Relaxed crystal structures

MgMn2P2 (P-3m1), relaxed in r2SCAN:
{"group": "P-3m1", "cell": {"a": 3.973, "c": 6.384}, "sites": [["Mg", "1a", 0, 0, 0], ["Mn", "2d", "1/3", "2/3", 0.3646], ["P", "2d", "1/3", "2/3", 0.7524]]}

ThMn2C2 (P-3m1), relaxed in r2SCAN:
{"group": "P-3m1", "cell": {"a": 3.557, "c": 6.225}, "sites": [["Th", "1a", 0, 0, 0], ["Mn", "2d", "1/3", "2/3", 0.3767], ["C", "2d", "1/3", "2/3", 0.7098]]}

Mn2CdP2 (P-3m1), relaxed in r2SCAN:
{"group": "P-3m1", "cell": {"a": 4.042, "c": 6.449}, "sites": [["Cd", "1a", 0, 0, 0], ["Mn", "2d", "1/3", "2/3", 0.362], ["P", "2d", "1/3", "2/3", 0.7422]]}
